Relaxed structures: CN2OSe2

Hydrostatic pressure was applied to CN2OSe2. The atoms and the lattice relaxed at each pressure.

CN2OSe2 (P212121), at 1 GPa, relaxed in r2SCAN+D3(BJ) (VASP):
{"group": "P2_12_12_1", "cell": {"a": 4.287, "b": 9.101, "c": 10.536}, "sites": [["C", "4a", 0.2179, 0.1369, 0.1681], ["N", "4a", 0.1048, 0.3949, 0.0717], ["N", "4a", 0.127, 0.0179, 0.1511], ["O", "4a", 0.0744, 0.3516, 0.6195], ["Se", "4a", 0.1243, 0.6771, 0.6891], ["Se", "4a", 0.129, 0.5778, 0.038]]}

CN2OSe2 (P212121), at 1 GPa, relaxed in rev-vdW-DF2 (VASP):
{"group": "P2_12_12_1", "cell": {"a": 4.222, "b": 9.09, "c": 10.671}, "sites": [["C", "4a", 0.2195, 0.1343, 0.1699], ["N", "4a", 0.1066, 0.3924, 0.0713], ["N", "4a", 0.1285, 0.0145, 0.1515], ["O", "4a", 0.0664, 0.3494, 0.6183], ["Se", "4a", 0.1182, 0.6777, 0.6911], ["Se", "4a", 0.1294, 0.5775, 0.0363]]}

CN2OSe2 (P212121), at 2 GPa, relaxed in r2SCAN+D3(BJ) (VASP):
{"group": "P2_12_12_1", "cell": {"a": 4.354, "b": 8.253, "c": 10.81}, "sites": [["C", "4a", 0.1887, 0.0983, 0.149], ["N", "4a", 0.0531, 0.3896, 0.0764], ["N", "4a", 0.1093, 0.9668, 0.1264], ["O", "4a", 0.0767, 0.3776, 0.6516], ["Se", "4a", 0.1027, 0.5956, 0.069], ["Se", "4a", 0.1554, 0.6967, 0.6779]]}

CN2OSe2 (P212121), at 2 GPa, relaxed in rev-vdW-DF2 (VASP):
{"group": "P2_12_12_1", "cell": {"a": 4.357, "b": 8.165, "c": 10.812}, "sites": [["C", "4a", 0.1861, 0.0919, 0.1481], ["N", "4a", 0.0434, 0.3851, 0.0769], ["N", "4a", 0.1072, 0.9585, 0.124], ["O", "4a", 0.0786, 0.3866, 0.6567], ["Se", "4a", 0.0913, 0.5966, 0.0732], ["Se", "4a", 0.1524, 0.6984, 0.6774]]}

CN2OSe2 (P212121), at 4 GPa, relaxed in r2SCAN+D3(BJ) (VASP):
{"group": "P2_12_12_1", "cell": {"a": 4.255, "b": 8.123, "c": 10.533}, "sites": [["C", "4a", 0.1841, 0.0968, 0.1509], ["N", "4a", 0.0455, 0.3887, 0.0746], ["N", "4a", 0.1032, 0.9633, 0.1271], ["O", "4a", 0.075, 0.3782, 0.6505], ["Se", "4a", 0.0925, 0.5981, 0.0671], ["Se", "4a", 0.1522, 0.6954, 0.6777]]}
